Relaxed structures: P4/nmm InBi(102) on 4H SiC(11-20)

2 cells of InBi(102) on 2 of SiC(11-20), with [010] along [0001]; the film is strained by +3.4% and −3.4% in the plane and −0.5% along its normal. The learned potential PET-MAD placed the film on the substrate, for up to three pairs of terminations. DFT then relaxed up to 6 Å on each side of the interface, with the rest of the substrate held and the rest of the film rigid, and the same atoms of each slab alone.

The interface (24 Bi, 96 C, 24 In and 96 Si atoms), relaxed in r2SCAN+rVV10:
240
Lattice="0 10.0628 0 -10.6485 0 0 0 0 44.8" pbc="T T F"
C -8.004 1.851 6.577
C -2.679 1.851 6.577
C -7.97 6.88 6.581
C -2.646 6.88 6.581
C -9.747 4.351 6.658
C -4.423 4.351 6.658
C -6.23 9.383 6.66
C -0.906 9.383 6.66
Si -7.798 0.123 6.819
Si -2.474 0.123 6.819
Si -9.568 2.62 6.846
Si -4.244 2.62 6.846
Si -8.181 5.153 6.822
Si -2.856 5.153 6.822
Si -6.407 7.652 6.848
Si -1.083 7.652 6.848
C -5.346 1.866 8.115
C -0.022 1.866 8.115
Si -7.104 2.509 8.068
Si -1.78 2.509 8.068
C -7.098 4.388 8.112
C -1.774 4.388 8.112
Si -5.347 5.022 8.093
Si -0.023 5.022 8.093
C -10.628 6.898 8.115
C -5.304 6.898 8.115
Si -8.872 7.544 8.068
Si -3.547 7.544 8.068
C -8.879 9.423 8.112
C -3.555 9.423 8.112
Si -10.631 10.053 8.096
Si -5.307 10.053 8.096
C -7.984 1.886 9.652
C -2.659 1.886 9.652
Si -9.764 2.518 9.683
Si -4.44 2.518 9.683
C -9.777 4.41 9.664
C -4.453 4.41 9.664
Si -8 5.029 9.679
Si -2.675 5.029 9.679
C -7.991 6.919 9.651
C -2.666 6.919 9.651
Si -6.21 7.549 9.684
Si -0.886 7.549 9.684
C -6.199 9.441 9.667
C -0.874 9.441 9.667
Si -7.976 10.06 9.68
Si -2.652 10.06 9.68
C -5.327 1.882 11.204
C -0.003 1.882 11.204
Si -7.102 2.513 11.197
Si -1.778 2.513 11.197
C -7.101 4.406 11.201
C -1.777 4.406 11.201
Si -5.327 5.027 11.203
Si -0.003 5.027 11.203
C -10.647 6.913 11.203
C -5.323 6.913 11.203
Si -8.872 7.545 11.197
Si -3.548 7.545 11.197
C -8.872 9.437 11.201
C -3.548 9.437 11.201
Si -10.646 10.059 11.203
Si -5.322 10.059 11.203
C -7.986 1.884 12.738
C -2.662 1.884 12.738
Si -9.761 2.515 12.738
Si -4.437 2.515 12.738
C -9.761 4.407 12.738
C -4.437 4.407 12.738
Si -7.986 5.03 12.738
Si -2.662 5.03 12.738
C -7.986 6.916 12.738
C -2.662 6.916 12.738
Si -6.212 7.546 12.738
Si -0.887 7.546 12.738
C -6.212 9.438 12.738
C -0.887 9.438 12.738
Si -7.986 10.062 12.738
Si -2.662 10.062 12.738
C -5.324 1.884 14.275
C 0 1.884 14.275
Si -7.099 2.515 14.275
Si -1.775 2.515 14.275
C -7.099 4.407 14.275
C -1.775 4.407 14.275
Si -5.324 5.03 14.275
Si 0 5.03 14.275
C -5.324 6.916 14.275
C 0 6.916 14.275
Si -8.874 7.546 14.275
Si -3.549 7.546 14.275
C -8.874 9.438 14.275
C -3.549 9.438 14.275
Si -5.324 10.062 14.275
Si 0 10.062 14.275
C -7.986 1.884 15.812
C -2.662 1.884 15.812
Si -9.761 2.515 15.812
Si -4.437 2.515 15.812
C -9.761 4.407 15.812
C -4.437 4.407 15.812
Si -7.986 5.03 15.812
Si -2.662 5.03 15.812
C -7.986 6.916 15.812
C -2.662 6.916 15.812
Si -6.212 7.546 15.812
Si -0.887 7.546 15.812
C -6.212 9.438 15.812
C -0.887 9.438 15.812
Si -7.986 10.062 15.812
Si -2.662 10.062 15.812
C -5.324 1.884 17.349
C 0 1.884 17.349
Si -7.099 2.515 17.349
Si -1.775 2.515 17.349
C -7.099 4.407 17.349
C -1.775 4.407 17.349
Si -5.324 5.03 17.349
Si 0 5.03 17.349
C -5.324 6.916 17.349
C 0 6.916 17.349
Si -8.874 7.546 17.349
Si -3.549 7.546 17.349
C -8.874 9.438 17.349
C -3.549 9.438 17.349
Si -5.324 10.062 17.349
Si 0 10.062 17.349
C -7.983 1.884 18.886
C -2.657 1.885 18.875
Si -9.754 2.513 18.897
Si -4.435 2.518 18.88
C -9.759 4.406 18.898
C -4.438 4.409 18.889
Si -7.987 5.027 18.901
Si -2.66 5.032 18.883
C -7.989 6.913 18.902
C -2.664 6.916 18.884
Si -6.216 7.542 18.887
Si -0.885 7.545 18.891
C -6.217 9.434 18.87
C -0.888 9.439 18.883
Si -7.989 10.059 18.878
Si -2.66 10.062 18.879
Si -5.329 0.005 20.388
C -10.624 1.888 20.448
C -5.329 1.889 20.412
Si -7.105 2.523 20.43
Si -1.748 2.516 20.395
C -1.76 4.406 20.412
Si -5.338 5.028 20.428
C -10.647 6.909 20.432
C -5.338 6.912 20.431
Si -3.564 7.55 20.412
C -8.883 9.428 20.4
C -3.559 9.438 20.41
Si 0 10.062 20.423
C -7.114 4.413 20.457
Si -10.634 5.026 20.45
Si -8.879 7.536 20.451
Si -8.022 0.008 21.926
Si -2.647 -0.001 21.938
C -2.653 1.878 21.888
Si -4.404 2.505 21.935
Si -2.667 5.028 21.93
C -2.655 6.914 21.933
C -6.266 9.417 21.884
C -0.896 9.434 21.944
C -7.969 1.887 21.977
Si -9.762 2.514 22.044
C -9.762 4.405 22.035
C -4.431 4.405 21.953
C -8.002 6.897 22.042
Si -0.885 7.542 21.971
Si -6.252 7.551 21.963
Si -7.972 5.005 22.054
Si -5.315 9.999 23.332
Si -1.804 2.518 23.419
Si -3.553 7.541 23.445
C -8.922 9.462 23.413
Si -0.024 0.026 23.515
C -5.2 1.772 23.454
Si -6.948 2.45 23.507
C -6.986 4.323 23.54
C -1.822 4.395 23.468
Si -5.286 5.094 23.501
Si -0.072 5.069 23.543
C -0.044 6.921 23.534
C -5.332 6.98 23.47
Si -8.964 7.614 23.527
C -3.548 9.435 23.469
C -0.07 1.889 23.558
In -7.911 0.513 25.047
Bi -3.544 1.28 25.135
Bi -3.096 5.291 25.191
In -0.929 8.324 25.199
In -10.317 3.095 25.499
Bi -5.727 8.169 25.525
In -7.876 4.674 25.565
Bi -8.518 7.377 26.269
Bi -5.702 3.502 27.332
Bi -8.471 1.76 27.55
In -1.668 3.564 27.55
In -1.856 8.511 27.844
In -5.14 6.279 28.656
In -5.232 0.858 28.904
Bi -2.333 1.071 29.193
Bi -2.285 5.988 29.339
In -6.903 8.565 29.39
Bi -9.894 8.971 29.498
Bi -9.961 3.966 29.584
In -6.881 3.897 30.141
In -9.295 1.399 31.115
In -9.295 6.43 31.115
Bi -6.29 1.399 31.703
Bi -6.29 6.43 31.703
Bi -3.642 3.917 31.764
Bi -3.642 8.948 31.764
In -0.637 3.914 32.35
In -0.637 8.945 32.35
In -2.83 1.399 33.337
In -2.83 6.43 33.337
Bi -7.786 3.91 33.867
Bi -7.786 8.941 33.867
Bi -10.491 1.401 34.013
Bi -10.491 6.433 34.013
In -4.79 3.916 34.597
In -4.79 8.948 34.597
In -6.91 1.397 35.449
In -6.91 6.428 35.449
Bi -3.982 1.403 36.141
Bi -3.982 6.434 36.141
Bi -1.218 3.917 36.16
Bi -1.218 8.948 36.16
In -8.853 3.922 36.711
In -8.853 8.953 36.711
In -0.359 1.403 37.531
In -0.359 6.435 37.531
Bi -8.083 1.409 38.252
Bi -8.083 6.44 38.252

The strained slab of P4/nmm InBi(102) alone (24 Bi and 24 In atoms), relaxed in r2SCAN+rVV10:
48
Lattice="0 10.0628 0 -10.6485 0 0 0 0 26.88" pbc="T T F"
Bi -1.682 4.014 6.79
Bi -1.682 9.046 6.79
In -9.482 4.012 7.617
In -9.482 9.044 7.617
In -0.917 1.498 8.401
In -0.917 6.529 8.401
Bi -8.502 1.497 8.892
Bi -5.738 4.016 8.941
Bi -8.502 6.528 8.892
Bi -5.738 9.047 8.941
In -2.805 4.011 9.618
In -2.805 9.042 9.618
In -4.979 1.498 10.573
In -4.979 6.529 10.573
Bi -2.014 1.493 11.247
Bi -9.938 4.012 11.206
Bi -2.014 6.524 11.247
Bi -9.938 9.043 11.206
In -6.91 4.011 11.73
In -6.91 9.043 11.73
In -9.194 1.496 12.832
In -9.194 6.527 12.832
Bi -6.189 1.496 13.42
Bi -6.189 6.527 13.42
Bi -3.541 4.014 13.481
Bi -3.541 9.045 13.481
In -0.537 4.011 14.068
In -0.537 9.042 14.068
In -2.729 1.496 15.055
In -2.729 6.527 15.055
Bi -7.685 4.007 15.584
Bi -7.685 9.039 15.584
Bi -10.39 1.498 15.73
Bi -10.39 6.53 15.73
In -4.689 4.013 16.314
In -4.689 9.045 16.314
In -6.809 1.494 17.167
In -6.809 6.525 17.167
Bi -3.882 1.5 17.858
Bi -1.117 4.014 17.878
Bi -3.882 6.531 17.858
Bi -1.117 9.046 17.878
In -8.752 4.019 18.429
In -8.752 9.051 18.429
In -0.258 1.5 19.249
In -0.258 6.532 19.249
Bi -7.983 1.506 19.97
Bi -7.983 6.538 19.97
